Relaxed crystal structures

Ni3S4 (P-3m1), relaxed in PBE:
{"group": "P-3m1", "cell": {"a": 3.544, "c": 11.491}, "sites": [["Ni", "1b", 0, 0, 0.5], ["Ni", "2d", "1/3", "2/3", 0.2161], ["S", "2d", "1/3", "2/3", 0.4029], ["S", "2d", "2/3", "1/3", 0.1635]]}

Ni3S4 (P-3m1), relaxed in PBE:
{"group": "P-3m1", "cell": {"a": 3.426, "c": 9.929}, "sites": [["Ni", "1b", 0, 0, 0.5], ["Ni", "2c", 0, 0, 0.233], ["S", "2d", "1/3", "2/3", 0.3682], ["S", "2d", "2/3", "1/3", 0.122]]}

Ni5S8 (F-43m), relaxed in PBE:
{"group": "F-43m", "cell": {"a": 9.458}, "sites": [["Ni", "4a", 0, 0, 0], ["Ni", "16e", 0.6229, 0.6229, 0.6229], ["S", "16e", 0.3858, 0.3858, 0.3858], ["S", "16e", 0.8657, 0.8657, 0.8657]]}

Ni5S8 (R-3m), relaxed in PBE:
{"group": "R-3m", "cell": {"a": 6.762, "c": 15.415}, "sites": [["Ni", "9e", 0.5, 0, 0], ["Ni", "6c", 0, 0, 0.1188], ["S", "6c", 0, 0, 0.2593], ["S", "18h", 0.1769, 0.8231, 0.0838]]}

Ni3VS4 (P-43m), relaxed in PBE:
{"group": "P-43m", "cell": {"a": 5.281}, "sites": [["V", "1a", 0, 0, 0], ["Ni", "3d", 0.5, 0, 0], ["S", "4e", 0.2404, 0.2404, 0.2404]]}

Ni6Co3S8 (R-3m), relaxed in PBE:
{"group": "R-3m", "cell": {"a": 7.042, "c": 17.237}, "sites": [["Co", "3b", 0, 0, 0.5], ["Co", "6c", 0, 0, 0.1252], ["Ni", "18h", 0.8309, 0.1691, 0.042], ["S", "6c", 0, 0, 0.2475], ["S", "18h", 0.172, 0.828, 0.0886]]}

NiS (F-43m), relaxed in PBE:
{"group": "F-43m", "cell": {"a": 5.045}, "sites": [["Ni", "4a", 0, 0, 0], ["S", "4c", 0.25, 0.25, 0.25]]}

Ni9S10 (P-3m1), relaxed in PBE:
{"group": "P-3m1", "cell": {"a": 3.527, "c": 29.491}, "sites": [["Ni", "1a", 0, 0, 0], ["Ni", "2d", "1/3", "2/3", 0.1116], ["Ni", "2d", "2/3", "1/3", 0.2114], ["Ni", "2c", 0, 0, 0.3109], ["Ni", "2d", "1/3", "2/3", 0.4123], ["S", "2d", "1/3", "2/3", 0.0384], ["S", "2d", "2/3", "1/3", 0.1371], ["S", "2c", 0, 0, 0.2369], ["S", "2d", "1/3", "2/3", 0.3382], ["S", "2d", "2/3", "1/3", 0.4359]]}

Ni3TiS5 (P3m1), relaxed in PBE:
{"group": "P3m1", "cell": {"a": 3.456, "c": 15.31}, "sites": [["Ti", "1a", 0, 0, 0.188], ["Ni", "1b", "1/3", "2/3", 0.4296], ["Ni", "1c", "2/3", "1/3", 0.6288], ["Ni", "1a", 0, 0, 0.8287], ["S", "1c", "2/3", "1/3", 0.0979], ["S", "1b", "1/3", "2/3", 0.2827], ["S", "1c", "2/3", "1/3", 0.4861], ["S", "1a", 0, 0, 0.6846], ["S", "1b", "1/3", "2/3", 0.8813]]}

Ni3TiS5 (P-3m1), relaxed in PBE:
{"group": "P-3m1", "cell": {"a": 3.505, "c": 29.509}, "sites": [["Ti", "2d", "2/3", "1/3", 0.3902], ["Ni", "2d", "2/3", "1/3", 0.0636], ["Ni", "2d", "1/3", "2/3", 0.1651], ["Ni", "2c", 0, 0, 0.2659], ["S", "2c", 0, 0, 0.0385], ["S", "2d", "2/3", "1/3", 0.138], ["S", "2d", "1/3", "2/3", 0.2392], ["S", "2c", 0, 0, 0.3416], ["S", "2d", "1/3", "2/3", 0.436]]}
